Relaxed structures from a DFT study of gaseous HfBr; name: hafnium monobromide

They can include metastable forms and fragments. An ion may have rearranged or come apart. Learned potentials proposed many of the starting structures.

The neutral form of HfBr (1 Br and 1 Hf atoms, doublet), relaxed in ωB97X-D3(BJ):
2
pbc="F F F"
Hf -0.033 -0.449 -1.143
Br 0.033 0.449 1.143

The cation of HfBr (1 Br and 1 Hf atoms, charge +1, singlet), relaxed in ωB97X-D3(BJ):
2
pbc="F F F"
Hf -0.015 -0.406 -1.099
Br 0.015 0.406 1.099

The anion of HfBr (1 Br and 1 Hf atoms, charge -1, triplet), relaxed in ωB97X-D3(BJ):
2
pbc="F F F"
Hf -0.03 -0.462 -1.219
Br 0.03 0.462 1.219
